Relaxed structures from a DFT study of a vacancy of N at the 180° domain wall on (10-10) in wurtzite AlN

They can include metastable forms and reference structures, such as a clean host or a free molecule. Learned potentials proposed many of the starting structures, and made any amorphous part.

The defect with the wall at one place (Al216N215, charge +3), relaxed in r2SCAN+rVV10:
431
Lattice="14.9181 0 0 0 12.4148 0 -0.0006 1.5534 24.2525" pbc="T T T"
N 2.723 2.243 0.942
Al 4.643 2.243 0.945
N 7.695 2.243 0.942
Al 9.615 2.243 0.947
N 12.668 2.243 0.944
Al 14.587 2.243 0.946
N 2.723 5.346 0.942
Al 4.644 5.346 0.945
N 7.695 5.346 0.942
Al 9.615 5.346 0.947
N 12.668 5.346 0.945
Al 14.587 5.346 0.947
Al 4.644 8.45 0.945
Al 9.615 8.45 0.947
N 12.668 8.45 0.944
N 2.723 8.45 0.942
N 7.695 8.45 0.942
Al 14.587 8.45 0.946
N 2.723 11.554 0.942
Al 4.644 11.554 0.945
N 7.696 11.554 0.942
Al 9.615 11.554 0.947
N 12.668 11.554 0.944
Al 14.588 11.553 0.946
N 0.255 0.691 1.812
Al 2.142 0.691 1.8
N 5.227 0.691 1.812
Al 7.115 0.691 1.801
N 10.199 0.691 1.816
Al 12.086 0.691 1.802
N 0.255 3.794 1.814
Al 2.142 3.795 1.801
N 5.227 3.795 1.812
Al 7.115 3.795 1.801
N 10.199 3.794 1.816
Al 12.086 3.795 1.803
N 0.255 6.898 1.812
Al 2.142 6.898 1.8
N 5.228 6.898 1.812
Al 7.115 6.898 1.801
N 10.199 6.898 1.816
Al 12.086 6.898 1.803
N 0.255 10.002 1.813
Al 2.142 10.002 1.801
N 5.227 10.002 1.812
Al 7.115 10.002 1.801
N 10.2 10.002 1.816
Al 12.086 10.002 1.803
N 2.735 0.691 3.603
Al 4.63 0.691 3.599
N 7.707 0.691 3.604
Al 9.601 0.691 3.604
N 12.68 0.691 3.606
Al 14.575 0.691 3.598
N 2.735 3.795 3.604
Al 4.63 3.795 3.6
N 7.707 3.795 3.604
Al 9.601 3.795 3.604
N 12.681 3.795 3.606
Al 14.575 3.795 3.6
N 2.736 6.898 3.603
Al 4.631 6.898 3.599
N 7.708 6.898 3.604
Al 9.602 6.898 3.605
N 12.681 6.898 3.607
Al 14.575 6.898 3.598
N 2.735 10.002 3.604
Al 4.63 10.001 3.6
N 7.707 10.002 3.604
Al 9.601 10.001 3.604
N 12.681 10.002 3.606
Al 14.575 10.002 3.6
N 0.25 2.241 4.495
Al 2.149 2.243 4.485
N 5.221 2.243 4.495
Al 7.12 2.244 4.487
N 10.194 2.243 4.502
Al 12.091 2.244 4.487
N 0.251 5.348 4.495
Al 2.15 5.347 4.487
N 5.222 5.347 4.496
Al 7.121 5.347 4.489
N 10.195 5.346 4.503
Al 12.092 5.347 4.49
N 0.251 8.449 4.495
Al 2.15 8.449 4.487
N 5.222 8.45 4.496
Al 7.121 8.449 4.489
Al 12.092 8.45 4.49
N 10.195 8.45 4.503
N 0.25 11.555 4.495
Al 2.149 11.554 4.485
N 5.221 11.554 4.495
Al 7.12 11.553 4.487
N 10.194 11.554 4.502
Al 12.091 11.553 4.487
N 2.735 2.241 6.291
Al 4.633 2.244 6.275
N 7.706 2.244 6.291
Al 9.601 2.245 6.282
N 12.682 2.243 6.294
Al 14.578 2.241 6.27
N 2.736 5.348 6.291
N 7.708 5.348 6.292
Al 9.604 5.348 6.285
N 12.683 5.346 6.297
Al 4.634 5.35 6.277
Al 14.579 5.353 6.271
N 2.736 8.449 6.291
Al 4.634 8.447 6.277
N 7.708 8.449 6.292
Al 9.604 8.449 6.285
Al 14.579 8.444 6.271
N 12.683 8.451 6.297
N 2.735 11.556 6.291
Al 4.633 11.553 6.275
N 7.706 11.553 6.291
Al 9.601 11.552 6.282
N 12.682 11.554 6.294
Al 14.578 11.555 6.27
N 0.248 0.691 7.188
Al 2.15 0.691 7.17
N 5.218 0.691 7.18
Al 7.115 0.691 7.165
N 10.191 0.691 7.191
Al 12.084 0.691 7.162
N 0.256 3.795 7.17
Al 2.156 3.795 7.169
N 5.218 3.796 7.18
Al 7.117 3.798 7.171
N 10.194 3.794 7.193
Al 12.086 3.796 7.17
N 0.25 6.899 7.19
Al 2.15 6.898 7.174
N 5.22 6.898 7.187
Al 7.118 6.898 7.176
N 10.195 6.899 7.192
Al 12.089 6.899 7.178
N 0.256 10.002 7.17
Al 2.156 10.002 7.169
N 5.218 10.001 7.18
Al 7.117 9.999 7.171
N 10.194 10.003 7.193
Al 12.086 10.002 7.17
Al 14.561 0.691 8.947
Al 14.581 3.828 8.918
Al 14.581 9.969 8.918
N 2.735 0.691 8.983
Al 4.637 0.691 8.954
N 7.698 0.691 8.974
Al 9.587 0.691 8.965
N 12.672 0.691 8.981
N 2.731 3.792 8.983
Al 4.634 3.809 8.955
N 7.702 3.799 8.978
Al 9.595 3.804 8.97
N 12.687 3.787 8.989
N 2.73 6.899 8.982
Al 4.633 6.899 8.968
N 7.705 6.899 8.98
Al 9.602 6.899 8.973
N 12.684 6.899 8.985
Al 14.578 6.899 8.967
N 2.731 10.006 8.983
Al 4.634 9.989 8.955
N 7.702 9.999 8.978
Al 9.595 9.993 8.97
N 12.687 10.011 8.989
Al 7.117 2.247 9.843
Al 12.045 2.238 9.832
Al 7.117 11.55 9.843
Al 12.045 11.56 9.832
N 0.263 2.238 9.856
Al 2.173 2.238 9.866
N 5.223 2.246 9.854
N 10.17 2.242 9.885
N 0.246 5.34 9.884
Al 2.152 5.349 9.865
N 5.214 5.347 9.877
N 10.194 5.346 9.879
Al 12.082 5.35 9.863
Al 7.111 5.351 9.862
Al 2.152 8.449 9.865
Al 7.111 8.446 9.862
Al 12.082 8.447 9.863
N 0.246 8.457 9.884
N 5.214 8.45 9.877
N 10.194 8.452 9.879
N 0.263 11.559 9.856
Al 2.173 11.56 9.866
N 5.223 11.551 9.854
N 10.17 11.555 9.885
Al 14.457 2.578 11.467
Al 14.457 11.22 11.467
Al 4.677 2.332 11.619
Al 4.677 11.466 11.619
N 7.66 2.233 11.669
Al 9.563 2.241 11.674
N 12.691 2.234 11.669
N 2.759 2.256 11.67
N 2.74 5.347 11.668
N 7.71 5.349 11.662
N 12.692 5.338 11.668
Al 4.632 5.364 11.67
Al 9.592 5.353 11.668
Al 14.575 5.395 11.675
Al 4.632 8.433 11.67
N 7.71 8.448 11.662
Al 9.592 8.445 11.668
Al 14.575 8.403 11.675
N 2.74 8.45 11.668
N 12.692 8.459 11.668
N 2.759 11.542 11.67
N 7.66 11.565 11.669
Al 9.563 11.556 11.674
N 12.691 11.564 11.669
N 0.255 3.808 12.549
Al 2.187 3.802 12.545
Al 7.134 3.813 12.542
N 10.162 3.787 12.539
Al 2.176 6.899 12.547
N 5.208 6.899 12.547
Al 7.13 6.899 12.537
N 10.183 6.899 12.537
Al 12.092 6.899 12.539
N 0.255 9.989 12.549
Al 2.187 9.995 12.545
Al 7.134 9.985 12.542
N 10.162 10.011 12.539
Al 7.099 13.106 12.539
N 10.167 13.106 12.535
Al 12.062 13.106 12.536
N 5.214 3.818 12.55
Al 12.06 3.815 12.552
N 0.25 6.899 12.558
N 5.214 9.98 12.55
Al 12.06 9.982 12.552
Al 2.904 13.106 12.628
N 4.989 13.106 12.583
Al 0.343 3.815 14.438
N 2.251 3.801 14.415
Al 5.32 3.808 14.432
N 7.232 3.795 14.414
Al 10.263 3.796 14.43
N 12.196 3.793 14.41
Al 0.338 6.899 14.44
N 2.254 6.899 14.419
Al 5.313 6.899 14.428
N 7.229 6.899 14.412
Al 10.274 6.899 14.423
N 12.2 6.899 14.408
Al 0.343 9.983 14.438
N 2.251 9.998 14.415
Al 5.32 9.99 14.432
N 7.232 10.003 14.414
Al 10.263 10.002 14.43
N 12.196 10.005 14.41
N 2.248 13.106 14.366
N 7.201 13.106 14.394
Al 10.272 13.107 14.424
N 12.21 13.107 14.395
Al 5.323 13.107 14.484
Al 0.468 13.107 14.783
N 4.718 2.248 15.293
Al 7.808 2.248 15.285
N 9.694 2.237 15.285
Al 12.758 2.246 15.283
Al 2.853 2.293 15.31
N 14.668 2.257 15.297
N 4.724 5.347 15.291
N 9.696 5.348 15.287
N 14.664 5.346 15.291
Al 2.842 5.358 15.294
Al 7.809 5.352 15.289
Al 12.771 5.352 15.287
Al 2.842 8.44 15.294
Al 7.809 8.446 15.289
Al 12.771 8.447 15.287
N 4.724 8.451 15.291
N 9.696 8.451 15.287
N 14.664 8.452 15.291
Al 2.853 11.505 15.31
N 14.668 11.541 15.297
N 4.718 11.551 15.293
Al 7.808 11.55 15.285
N 9.694 11.562 15.285
Al 12.758 11.553 15.283
N 2.228 2.239 17.071
Al 5.327 2.248 17.108
N 7.216 2.241 17.07
Al 10.29 2.244 17.094
N 12.191 2.244 17.071
N 2.238 5.346 17.076
N 7.215 5.347 17.076
Al 10.289 5.35 17.092
N 12.185 5.349 17.074
Al 0.344 5.356 17.099
Al 5.323 5.35 17.096
Al 0.344 8.443 17.099
Al 5.323 8.448 17.096
Al 10.289 8.449 17.092
N 12.185 8.45 17.074
N 2.238 8.453 17.076
N 7.215 8.452 17.076
N 2.228 11.559 17.071
Al 5.327 11.551 17.108
N 7.216 11.558 17.07
Al 10.29 11.555 17.094
N 12.191 11.555 17.071
Al 0.337 2.273 17.151
Al 0.337 11.526 17.151
Al 2.83 3.804 17.988
N 4.724 3.795 17.972
Al 7.804 3.797 17.979
N 9.702 3.794 17.97
Al 12.76 3.803 17.983
N 14.662 3.811 17.985
Al 2.829 6.899 17.984
N 4.725 6.899 17.973
Al 7.802 6.899 17.981
N 9.699 6.899 17.972
Al 12.768 6.899 17.981
N 14.669 6.899 17.975
Al 2.83 9.994 17.988
N 4.724 10.003 17.972
Al 7.804 10.002 17.978
N 9.702 10.004 17.97
Al 12.76 9.996 17.983
N 14.662 9.988 17.985
Al 2.832 13.107 17.989
N 4.724 13.107 17.97
Al 7.806 13.107 17.98
N 9.704 13.107 17.971
Al 12.763 13.107 17.982
N 14.671 13.107 17.968
Al 0.338 3.803 19.791
N 2.236 3.794 19.764
Al 5.316 3.797 19.778
N 7.213 3.795 19.761
Al 10.284 3.796 19.777
N 12.182 3.796 19.765
Al 0.339 6.899 19.78
N 2.237 6.899 19.765
Al 5.315 6.899 19.776
N 7.212 6.899 19.764
Al 10.285 6.899 19.776
N 12.183 6.899 19.764
Al 0.338 9.996 19.791
N 2.236 10.004 19.764
Al 5.316 10.002 19.778
N 7.213 10.004 19.761
Al 10.284 10.002 19.777
N 12.183 10.003 19.765
Al 0.339 13.107 19.788
N 2.236 13.107 19.762
Al 5.316 13.107 19.779
N 7.213 13.107 19.761
Al 10.286 13.107 19.778
N 12.186 13.107 19.763
Al 2.832 2.245 20.664
N 4.725 2.244 20.657
Al 7.805 2.244 20.661
N 9.699 2.243 20.659
Al 12.773 2.245 20.663
N 14.669 2.245 20.659
Al 2.831 5.349 20.663
N 4.725 5.347 20.658
Al 7.804 5.348 20.66
N 9.698 5.347 20.659
Al 12.772 5.349 20.664
N 14.668 5.351 20.665
Al 2.831 8.45 20.663
Al 12.772 8.45 20.664
N 14.668 8.448 20.665
N 4.725 8.452 20.658
Al 7.804 8.451 20.66
N 9.698 8.451 20.659
Al 2.832 11.554 20.664
N 4.725 11.555 20.657
Al 7.805 11.555 20.661
N 9.699 11.555 20.659
Al 12.773 11.554 20.663
N 14.669 11.554 20.659
N 2.232 2.244 22.448
N 7.206 2.244 22.447
N 12.178 2.244 22.449
N 2.232 5.348 22.448
N 7.206 5.347 22.448
N 2.232 8.452 22.448
N 7.206 8.452 22.447
N 2.232 11.555 22.448
N 7.206 11.555 22.447
N 12.178 11.555 22.449
Al 0.344 2.244 22.466
Al 5.319 2.244 22.463
Al 10.29 2.244 22.464
Al 0.345 5.349 22.468
Al 5.319 5.348 22.463
Al 10.29 5.348 22.464
N 12.177 5.348 22.45
Al 0.345 8.45 22.468
Al 5.319 8.451 22.463
Al 10.29 8.451 22.463
N 12.177 8.451 22.45
Al 0.344 11.555 22.466
Al 5.319 11.555 22.463
Al 10.29 11.555 22.464
Al 2.817 3.796 23.318
N 4.736 3.796 23.319
Al 7.79 3.796 23.318
N 9.71 3.796 23.321
Al 12.76 3.796 23.32
N 14.681 3.796 23.321
Al 2.818 6.9 23.318
N 4.737 6.9 23.319
Al 7.79 6.9 23.318
N 9.709 6.9 23.321
Al 12.76 6.9 23.321
N 14.681 6.899 23.323
Al 2.817 10.003 23.318
N 4.736 10.004 23.318
Al 7.79 10.003 23.318
N 9.71 10.003 23.321
Al 12.76 10.003 23.32
N 14.681 10.003 23.321
Al 2.817 13.107 23.319
N 4.736 13.107 23.318
Al 7.791 13.107 23.318
N 9.71 13.107 23.321
Al 12.76 13.107 23.32
N 14.681 13.107 23.32

The defect with the wall at one place (Al216N215, charge +3), relaxed in r2SCAN+rVV10:
431
Lattice="14.9181 0 0 0 12.4148 0 -0.0006 1.5534 24.2525" pbc="T T T"
N 2.725 2.242 0.94
Al 4.645 2.243 0.945
N 7.699 2.243 0.944
Al 9.617 2.243 0.949
N 12.671 2.243 0.942
Al 14.59 2.242 0.944
N 2.725 5.346 0.941
Al 4.645 5.346 0.946
N 7.699 5.346 0.944
Al 9.618 5.346 0.949
N 12.67 5.346 0.943
Al 14.589 5.346 0.945
Al 4.645 8.45 0.945
N 7.699 8.45 0.943
Al 9.618 8.45 0.949
N 12.671 8.45 0.942
N 2.725 8.45 0.94
Al 14.59 8.45 0.943
N 2.725 11.554 0.94
Al 4.645 11.553 0.945
N 7.699 11.554 0.943
Al 9.618 11.553 0.948
N 12.671 11.554 0.941
Al 14.59 11.553 0.943
N 0.256 0.69 1.811
Al 2.143 0.691 1.798
N 5.229 0.691 1.812
Al 7.116 0.691 1.801
N 10.202 0.691 1.817
Al 12.088 0.691 1.801
N 0.256 3.794 1.812
Al 2.143 3.794 1.799
N 5.229 3.794 1.813
Al 7.116 3.795 1.802
N 10.202 3.794 1.817
Al 12.088 3.794 1.801
N 0.256 6.899 1.811
Al 2.143 6.898 1.798
N 5.229 6.898 1.812
Al 7.117 6.898 1.801
N 10.202 6.898 1.817
Al 12.088 6.898 1.802
N 0.256 10.002 1.812
Al 2.143 10.002 1.799
N 5.229 10.002 1.812
Al 7.116 10.002 1.801
N 10.202 10.002 1.817
Al 12.089 10.002 1.801
N 2.735 0.691 3.601
Al 4.63 0.691 3.599
N 7.707 0.691 3.604
Al 9.601 0.691 3.604
N 12.68 0.691 3.605
Al 14.574 0.691 3.596
N 2.735 3.794 3.602
Al 4.63 3.795 3.599
N 7.708 3.795 3.604
Al 9.601 3.795 3.604
N 12.681 3.795 3.606
Al 14.575 3.795 3.599
N 2.735 6.898 3.6
Al 4.63 6.898 3.598
N 7.708 6.898 3.604
Al 9.602 6.898 3.605
N 12.681 6.898 3.606
Al 14.575 6.899 3.596
N 2.735 10.002 3.602
Al 4.63 10.001 3.599
N 7.708 10.002 3.604
Al 9.601 10.001 3.604
N 12.681 10.002 3.605
Al 14.575 10.002 3.598
N 0.249 2.241 4.495
Al 2.148 2.242 4.483
N 5.22 2.243 4.495
Al 7.119 2.244 4.487
N 10.193 2.243 4.502
Al 12.09 2.243 4.487
N 0.249 5.348 4.493
Al 2.149 5.348 4.484
N 5.221 5.347 4.494
Al 7.12 5.347 4.488
N 10.194 5.346 4.503
Al 12.091 5.347 4.489
N 0.249 8.449 4.493
Al 2.149 8.449 4.484
N 5.221 8.449 4.495
Al 7.12 8.449 4.488
Al 12.091 8.45 4.489
N 10.194 8.45 4.503
N 0.249 11.555 4.495
Al 2.148 11.554 4.483
N 5.22 11.554 4.494
Al 7.119 11.553 4.487
N 10.193 11.554 4.502
Al 12.09 11.553 4.487
N 2.732 2.242 6.289
Al 4.63 2.244 6.274
N 7.703 2.244 6.291
Al 9.598 2.244 6.282
N 12.679 2.243 6.294
Al 14.575 2.241 6.27
N 2.733 5.349 6.288
N 7.705 5.347 6.291
Al 9.601 5.348 6.284
N 12.68 5.346 6.296
Al 4.631 5.351 6.274
Al 14.576 5.353 6.269
N 2.733 8.448 6.288
Al 4.631 8.446 6.274
N 7.705 8.449 6.291
Al 9.601 8.449 6.284
Al 14.576 8.444 6.269
N 12.68 8.451 6.296
N 2.732 11.555 6.289
Al 4.63 11.553 6.274
N 7.703 11.553 6.291
Al 9.598 11.552 6.282
N 12.679 11.554 6.294
Al 14.575 11.556 6.269
N 0.244 0.691 7.19
Al 2.146 0.691 7.167
N 5.214 0.691 7.179
Al 7.112 0.691 7.166
N 10.188 0.691 7.191
Al 12.08 0.691 7.163
N 0.252 3.796 7.169
Al 2.152 3.797 7.164
N 5.215 3.797 7.177
Al 7.114 3.798 7.171
N 10.191 3.794 7.193
Al 12.083 3.796 7.17
N 0.246 6.898 7.188
Al 2.147 6.898 7.172
N 5.216 6.898 7.185
Al 7.115 6.899 7.176
N 10.192 6.898 7.191
Al 12.086 6.899 7.177
N 0.252 10.001 7.169
Al 2.152 10 7.164
N 5.215 10 7.177
Al 7.114 9.999 7.171
N 10.191 10.003 7.193
Al 12.083 10.001 7.17
Al 14.553 0.691 8.949
Al 14.574 3.828 8.917
Al 14.574 9.969 8.917
N 2.728 0.691 8.98
Al 4.632 0.691 8.952
N 7.692 0.691 8.974
Al 9.58 0.691 8.964
N 12.665 0.691 8.983
N 2.725 3.795 8.976
Al 4.628 3.809 8.95
N 7.698 3.799 8.977
Al 9.588 3.804 8.969
N 12.681 3.787 8.989
N 2.725 6.899 8.979
Al 4.627 6.899 8.965
N 7.7 6.899 8.979
Al 9.596 6.899 8.97
N 12.679 6.899 8.985
Al 14.573 6.899 8.963
N 2.725 10.002 8.976
Al 4.628 9.988 8.95
N 7.698 9.998 8.977
Al 9.588 9.993 8.969
N 12.681 10.01 8.989
N 5.218 2.249 9.849
Al 7.115 2.247 9.849
Al 12.039 2.238 9.837
N 5.218 11.548 9.849
Al 7.115 11.55 9.849
Al 12.039 11.559 9.837
N 0.253 2.24 9.86
Al 2.164 2.243 9.855
N 10.164 2.242 9.885
N 0.24 5.341 9.883
Al 2.149 5.349 9.866
N 5.208 5.347 9.875
N 10.189 5.346 9.878
Al 7.108 5.351 9.865
Al 12.079 5.35 9.866
Al 2.149 8.448 9.866
N 5.208 8.45 9.875
Al 7.108 8.446 9.865
Al 12.079 8.447 9.866
N 0.24 8.457 9.883
N 10.189 8.451 9.878
N 0.253 11.557 9.86
Al 2.164 11.555 9.855
N 10.164 11.555 9.885
Al 14.441 2.583 11.47
Al 14.441 11.214 11.47
Al 4.687 2.332 11.615
Al 4.687 11.465 11.615
N 7.65 2.234 11.673
Al 9.561 2.24 11.67
N 12.669 2.237 11.673
N 2.75 2.266 11.655
N 2.726 5.346 11.668
N 7.697 5.35 11.664
N 12.681 5.339 11.671
Al 4.63 5.365 11.664
Al 9.588 5.354 11.661
Al 14.576 5.397 11.669
Al 4.63 8.433 11.664
N 7.697 8.447 11.664
Al 9.588 8.443 11.661
Al 14.576 8.4 11.669
N 2.726 8.451 11.668
N 12.681 8.458 11.671
N 2.75 11.531 11.655
N 7.65 11.564 11.673
Al 9.561 11.557 11.67
N 12.669 11.56 11.673
N 0.253 3.805 12.576
Al 2.162 3.804 12.568
N 5.219 3.819 12.574
Al 7.113 3.814 12.566
N 10.163 3.789 12.562
Al 12.037 3.821 12.578
N 0.255 6.899 12.584
Al 2.156 6.899 12.568
N 5.211 6.899 12.571
Al 7.107 6.899 12.561
N 10.188 6.899 12.563
Al 12.074 6.899 12.565
N 0.253 9.993 12.576
Al 2.162 9.993 12.568
N 5.219 9.979 12.574
Al 7.113 9.984 12.566
N 10.163 10.009 12.562
Al 12.037 9.977 12.578
Al 2.867 13.106 12.568
N 5.043 13.106 12.567
Al 7.053 13.106 12.561
N 10.179 13.106 12.567
Al 12.06 13.106 12.566
N 12.671 3.793 14.348
N 12.687 6.899 14.349
N 12.671 10.005 14.348
N 7.658 13.106 14.341
N 2.739 3.792 14.353
Al 4.634 3.81 14.379
N 7.699 3.802 14.354
Al 9.576 3.808 14.372
Al 14.552 3.809 14.382
N 2.738 6.899 14.356
Al 4.628 6.899 14.376
N 7.707 6.899 14.351
Al 9.592 6.899 14.368
Al 14.572 6.899 14.387
N 2.739 10.005 14.353
Al 4.634 9.988 14.379
N 7.699 9.995 14.354
Al 9.576 9.99 14.372
Al 14.552 9.989 14.382
N 2.77 13.106 14.392
Al 9.554 13.106 14.364
N 12.668 13.106 14.363
Al 4.684 13.106 14.481
Al 14.407 13.106 14.869
N 10.142 2.24 15.226
N 0.256 2.262 15.238
Al 2.183 2.254 15.24
Al 7.137 2.26 15.243
Al 12.031 2.278 15.23
N 0.237 5.342 15.23
N 10.181 5.347 15.226
Al 2.163 5.351 15.236
N 5.205 5.352 15.238
Al 7.125 5.356 15.235
Al 12.093 5.357 15.233
Al 2.163 8.447 15.236
N 5.205 8.446 15.238
Al 7.125 8.442 15.235
Al 12.093 8.441 15.233
N 0.237 8.456 15.23
N 10.181 8.451 15.226
N 0.256 11.536 15.238
Al 2.183 11.544 15.24
Al 7.137 11.538 15.243
Al 12.031 11.52 15.23
N 10.142 11.558 15.226
N 5.217 2.265 15.251
N 5.217 11.532 15.251
N 2.272 2.247 17.105
N 7.244 2.245 17.108
Al 10.259 2.244 17.126
N 12.193 2.243 17.084
Al 5.329 2.254 17.142
N 2.257 5.346 17.102
N 7.232 5.348 17.102
Al 10.278 5.35 17.118
N 12.202 5.347 17.096
Al 0.339 5.353 17.122
Al 5.314 5.352 17.124
Al 0.339 8.446 17.122
Al 5.314 8.446 17.124
N 7.232 8.45 17.102
Al 10.278 8.449 17.118
N 2.257 8.452 17.102
N 12.202 8.451 17.096
Al 5.329 11.544 17.142
N 2.272 11.552 17.105
N 7.244 11.554 17.108
Al 10.259 11.555 17.126
N 12.193 11.555 17.084
Al 0.377 2.273 17.169
Al 0.377 11.525 17.169
N 14.667 13.107 17.939
Al 2.852 3.806 17.983
N 4.733 3.8 17.984
Al 7.814 3.803 17.981
N 9.7 3.799 17.978
Al 12.776 3.798 17.971
N 14.668 3.803 17.981
Al 2.841 6.899 17.977
N 4.726 6.899 17.981
Al 7.813 6.899 17.977
N 9.7 6.899 17.976
Al 12.781 6.899 17.974
N 14.67 6.899 17.975
Al 2.852 9.992 17.983
N 4.733 9.998 17.984
Al 7.814 9.995 17.981
N 9.7 10 17.977
Al 12.776 10.001 17.971
N 14.668 9.995 17.981
Al 2.858 13.107 17.982
N 4.739 13.107 17.976
Al 7.813 13.107 17.985
N 9.699 13.107 17.982
Al 12.764 13.107 17.972
Al 0.35 3.803 19.79
N 2.245 3.797 19.764
Al 5.327 3.799 19.79
N 7.221 3.796 19.768
Al 10.295 3.798 19.784
N 12.191 3.795 19.759
Al 0.349 6.899 19.782
N 2.244 6.899 19.764
Al 5.325 6.899 19.785
N 7.22 6.899 19.766
Al 10.295 6.899 19.781
N 12.191 6.899 19.761
Al 0.35 9.995 19.79
N 2.245 10.002 19.764
Al 5.327 10 19.79
N 7.221 10.002 19.768
Al 10.295 10.001 19.784
N 12.191 10.004 19.759
Al 0.347 13.107 19.781
N 2.242 13.107 19.757
Al 5.328 13.107 19.789
N 7.221 13.107 19.77
Al 10.294 13.107 19.788
N 12.194 13.107 19.758
Al 2.836 2.245 20.66
N 4.731 2.244 20.66
Al 7.811 2.245 20.664
N 9.707 2.244 20.661
Al 12.779 2.246 20.659
N 14.676 2.243 20.651
Al 2.837 5.35 20.662
N 4.731 5.349 20.663
Al 7.81 5.349 20.663
N 9.706 5.348 20.661
Al 12.779 5.349 20.659
N 14.675 5.35 20.661
Al 2.837 8.449 20.662
N 4.731 8.45 20.663
Al 7.81 8.449 20.663
N 14.675 8.449 20.661
N 9.706 8.45 20.661
Al 12.779 8.45 20.659
Al 2.836 11.554 20.66
N 4.731 11.555 20.66
Al 7.811 11.553 20.664
N 9.707 11.554 20.661
Al 12.779 11.553 20.659
N 14.676 11.556 20.651
N 2.236 2.244 22.446
N 12.184 2.244 22.446
N 2.236 5.348 22.448
N 12.183 5.348 22.447
N 2.236 8.451 22.448
N 12.183 8.451 22.447
N 2.236 11.556 22.445
N 12.184 11.555 22.446
Al 0.35 2.243 22.462
Al 5.324 2.244 22.466
N 7.211 2.244 22.451
Al 10.296 2.244 22.467
Al 0.35 5.349 22.466
Al 5.325 5.348 22.467
N 7.211 5.348 22.451
Al 10.296 5.348 22.466
Al 0.35 8.45 22.466
Al 5.325 8.451 22.467
N 7.211 8.451 22.451
Al 10.296 8.451 22.466
Al 0.35 11.556 22.462
Al 5.324 11.555 22.466
N 7.211 11.555 22.45
Al 10.296 11.555 22.467
Al 2.821 3.796 23.317
N 4.74 3.796 23.32
Al 7.795 3.796 23.32
N 9.715 3.796 23.323
Al 12.765 3.796 23.317
N 14.685 3.795 23.317
Al 2.821 6.899 23.318
N 4.74 6.899 23.321
Al 7.795 6.899 23.32
N 9.715 6.899 23.323
Al 12.765 6.899 23.318
N 14.684 6.899 23.321
Al 2.821 10.003 23.317
N 4.74 10.004 23.32
Al 7.795 10.003 23.32
N 9.715 10.003 23.323
Al 12.765 10.003 23.317
N 14.685 10.005 23.317
Al 2.821 13.107 23.317
N 4.74 13.107 23.319
Al 7.795 13.107 23.32
N 9.715 13.107 23.322
Al 12.765 13.107 23.317
N 14.685 13.107 23.317
